Relaxed structures: Pmc21 AlInN2(010) [wurtzite (10-10)] on Fm-3m CdO(100)

3 cells of AlInN2(010) on 5 of CdO(100), with [100] along [011]; the film is strained by +3.3% and +1.2% in the plane and −1.3% along its normal. The learned potential PET-MAD placed the film on the substrate, for up to three pairs of terminations. DFT then relaxed up to 6 Å on each side of the interface, with the rest of the substrate held and the rest of the film rigid, and the same atoms of each slab alone.

The interface (24 Al, 50 Cd, 24 In, 48 N and 50 O atoms), relaxed in r2SCAN+rVV10:
196
Lattice="3.3274 0 0 0 16.6369 0 0 0 57.6" pbc="T T F"
O 0 -0.001 6.736
Cd 1.665 1.662 6.743
O 0 3.326 6.736
Cd 1.665 4.989 6.743
O 0 6.654 6.736
Cd 1.665 8.317 6.743
O 0 9.981 6.736
Cd 1.665 11.644 6.743
O 0 13.308 6.736
Cd 1.665 14.972 6.743
O 1.66 1.662 9.079
Cd 3.325 3.325 9.067
O 1.66 4.989 9.079
Cd 3.325 6.652 9.067
O 1.66 8.317 9.079
Cd 3.325 9.98 9.067
O 1.66 11.644 9.079
Cd 3.325 13.307 9.067
O 1.66 14.971 9.079
Cd 3.325 16.635 9.067
O 0 0 11.407
Cd 1.664 1.664 11.407
O 0 3.327 11.407
Cd 1.664 4.991 11.407
O 0 6.655 11.407
Cd 1.664 8.319 11.407
O 0 9.982 11.407
Cd 1.664 11.646 11.407
O 0 13.31 11.407
Cd 1.664 14.973 11.407
Cd 0 0 13.76
O 1.664 1.664 13.76
Cd 0 3.327 13.76
O 1.664 4.991 13.76
Cd 0 6.655 13.76
O 1.664 8.319 13.76
Cd 0 9.982 13.76
O 1.664 11.646 13.76
Cd 0 13.31 13.76
O 1.664 14.973 13.76
O 0 0 16.113
Cd 1.664 1.664 16.113
O 0 3.327 16.113
Cd 1.664 4.991 16.113
O 0 6.655 16.113
Cd 1.664 8.319 16.113
O 0 9.982 16.113
Cd 1.664 11.646 16.113
O 0 13.31 16.113
Cd 1.664 14.973 16.113
Cd 0 0 18.466
O 1.664 1.664 18.466
Cd 0 3.327 18.466
O 1.664 4.991 18.466
Cd 0 6.655 18.466
O 1.664 8.319 18.466
Cd 0 9.982 18.466
O 1.664 11.646 18.466
Cd 0 13.31 18.466
O 1.664 14.973 18.466
O 0 0 20.819
Cd 1.664 1.664 20.819
O 0 3.327 20.819
Cd 1.664 4.991 20.819
O 0 6.655 20.819
Cd 1.664 8.319 20.819
O 0 9.982 20.819
Cd 1.664 11.646 20.819
O 0 13.31 20.819
Cd 1.664 14.973 20.819
Cd 0 0 23.171
O 1.664 1.664 23.171
Cd 0 3.327 23.171
O 1.664 4.991 23.171
Cd 0 6.655 23.171
O 1.664 8.319 23.171
Cd 0 9.982 23.171
O 1.664 11.646 23.171
Cd 0 13.31 23.171
O 1.664 14.973 23.171
Cd 1.626 1.743 25.391
Cd 1.674 8.242 25.413
O 0.019 10.096 25.433
O 3.304 16.506 25.442
O 3.297 3.409 25.503
Cd 1.65 4.987 25.605
O 0.009 6.581 25.558
Cd 1.693 11.663 25.601
Cd 1.659 14.954 25.577
O 0.045 13.318 25.973
O 1.637 1.736 27.536
O 1.752 8.271 27.583
Cd 3.164 0.188 27.698
Cd 3.298 9.802 27.69
Cd 3.26 3.197 28.016
Cd 0.083 6.793 28.049
O 1.448 4.862 28.239
O 1.578 11.218 28.193
Cd 0.576 13.327 28.233
O 1.419 15.427 28.319
N 0.758 7.242 30.297
In 0.939 10.832 30.317
In 0.921 16.229 30.349
N 0.781 1.752 30.356
In 0.933 5.097 30.368
N 0.781 12.965 30.408
Al 2.465 2.267 31.141
Al 2.449 7.842 31.06
N 2.564 9.804 31.227
Al 2.466 13.477 31.198
N 2.568 4.188 31.336
N 2.559 15.361 31.36
N 2.471 7.024 32.822
N 2.481 1.466 32.893
N 2.479 12.55 32.869
Al 2.522 5.106 33.006
Al 2.522 10.633 32.982
Al 2.52 16.205 33.042
N 0.855 4.564 33.833
N 0.854 10.083 33.809
N 0.854 15.63 33.85
In 0.82 2.345 33.907
In 0.813 7.861 33.887
In 0.819 13.418 33.915
In 0.836 5.11 35.921
In 0.836 10.656 35.921
In 0.836 16.202 35.921
N 0.836 1.785 36.01
N 0.836 7.331 36.01
N 0.836 12.876 36.01
Al 2.499 2.342 36.846
Al 2.499 7.887 36.846
Al 2.499 13.433 36.846
N 2.5 4.264 36.984
N 2.5 9.809 36.984
N 2.5 15.355 36.984
N 2.5 1.492 38.535
N 2.5 7.037 38.535
N 2.5 12.583 38.535
Al 2.499 5.116 38.672
Al 2.499 10.661 38.672
Al 2.499 16.207 38.672
N 0.836 4.559 39.508
N 0.836 10.104 39.508
N 0.836 15.65 39.508
In 0.836 2.338 39.599
In 0.836 7.884 39.599
In 0.836 13.429 39.599
In 0.836 5.11 41.609
In 0.836 10.656 41.609
In 0.836 16.202 41.609
N 0.836 1.785 41.698
N 0.836 7.331 41.698
N 0.836 12.876 41.698
Al 2.499 2.342 42.533
Al 2.499 7.887 42.533
Al 2.499 13.433 42.533
N 2.5 4.264 42.671
N 2.5 9.809 42.671
N 2.5 15.355 42.671
N 2.5 1.492 44.223
N 2.5 7.037 44.223
N 2.5 12.583 44.223
Al 2.499 5.116 44.36
Al 2.499 10.661 44.36
Al 2.499 16.207 44.36
N 0.836 4.559 45.196
N 0.836 10.104 45.196
N 0.836 15.65 45.196
In 0.836 2.338 45.287
In 0.836 7.884 45.287
In 0.836 13.429 45.287
In 0.837 5.089 47.302
In 0.837 10.634 47.302
In 0.837 16.18 47.302
N 0.837 1.77 47.375
N 0.837 7.316 47.375
N 0.837 12.861 47.375
Al 2.501 2.338 48.154
Al 2.501 7.884 48.154
Al 2.501 13.429 48.154
N 2.501 4.245 48.355
N 2.501 9.791 48.355
N 2.501 15.336 48.355
N 2.502 1.496 49.903
N 2.502 7.042 49.903
N 2.502 12.588 49.903
Al 2.503 5.121 50.117
Al 2.503 10.666 50.117
Al 2.503 16.212 50.117
In 0.837 2.559 50.684
In 0.837 8.105 50.684
In 0.837 13.65 50.684
N 0.839 4.603 50.852
N 0.839 10.149 50.852
N 0.839 15.694 50.852

The strained slab of Pmc21 AlInN2(010) [wurtzite (10-10)] alone (24 Al, 24 In and 48 N atoms), relaxed in r2SCAN+rVV10:
96
Lattice="3.3274 0 0 0 16.6369 0 0 0 33.6" pbc="T T F"
N 0.822 1.828 6.554
N 0.822 7.373 6.553
N 0.822 12.919 6.554
In 0.822 5.32 6.695
In 0.822 10.866 6.695
In 0.822 16.412 6.695
Al 2.486 2.344 7.274
Al 2.486 7.889 7.274
Al 2.486 13.435 7.274
N 2.486 4.269 7.495
N 2.486 9.815 7.495
N 2.486 15.361 7.495
N 2.486 1.478 9.05
N 2.486 7.023 9.05
N 2.486 12.569 9.05
Al 2.486 5.117 9.236
Al 2.486 10.663 9.236
Al 2.486 16.209 9.236
N 0.822 4.549 10.025
N 0.822 10.095 10.025
N 0.822 15.64 10.025
In 0.822 2.324 10.089
In 0.822 7.87 10.089
In 0.822 13.415 10.089
In 0.821 5.118 12.118
In 0.821 10.663 12.118
In 0.821 16.209 12.118
N 0.821 1.792 12.207
N 0.821 7.338 12.207
N 0.821 12.883 12.207
Al 2.484 2.349 13.043
Al 2.484 7.894 13.043
Al 2.484 13.44 13.043
N 2.485 4.271 13.18
N 2.485 9.816 13.18
N 2.485 15.362 13.18
N 2.485 1.499 14.732
N 2.485 7.044 14.732
N 2.485 12.59 14.732
Al 2.485 5.123 14.869
Al 2.485 10.669 14.869
Al 2.485 16.214 14.869
N 0.821 4.566 15.705
N 0.821 10.111 15.705
N 0.821 15.657 15.705
In 0.821 2.345 15.796
In 0.821 7.891 15.796
In 0.821 13.436 15.796
In 0.821 5.118 17.805
In 0.821 10.663 17.805
In 0.821 16.209 17.805
N 0.821 1.792 17.894
N 0.821 7.338 17.894
N 0.821 12.883 17.894
Al 2.484 2.349 18.73
Al 2.484 7.894 18.73
Al 2.484 13.44 18.73
N 2.485 4.271 18.868
N 2.485 9.816 18.868
N 2.485 15.362 18.868
N 2.485 1.499 20.42
N 2.485 7.044 20.42
N 2.485 12.59 20.42
Al 2.485 5.123 20.556
Al 2.485 10.669 20.556
Al 2.485 16.214 20.556
N 0.821 4.566 21.393
N 0.821 10.111 21.393
N 0.821 15.657 21.393
In 0.821 2.345 21.483
In 0.821 7.891 21.483
In 0.821 13.436 21.483
In 0.822 5.096 23.499
In 0.822 10.642 23.499
In 0.822 16.187 23.499
N 0.822 1.777 23.572
N 0.822 7.323 23.572
N 0.822 12.868 23.572
Al 2.486 2.345 24.351
Al 2.486 7.891 24.351
Al 2.486 13.437 24.351
N 2.486 4.252 24.552
N 2.486 9.798 24.552
N 2.486 15.343 24.552
N 2.487 1.504 26.099
N 2.487 7.049 26.099
N 2.487 12.595 26.099
Al 2.488 5.128 26.313
Al 2.488 10.673 26.313
Al 2.488 16.219 26.313
In 0.823 2.566 26.881
In 0.823 8.112 26.881
In 0.823 13.658 26.881
N 0.824 4.61 27.049
N 0.824 10.156 27.049
N 0.824 15.701 27.049
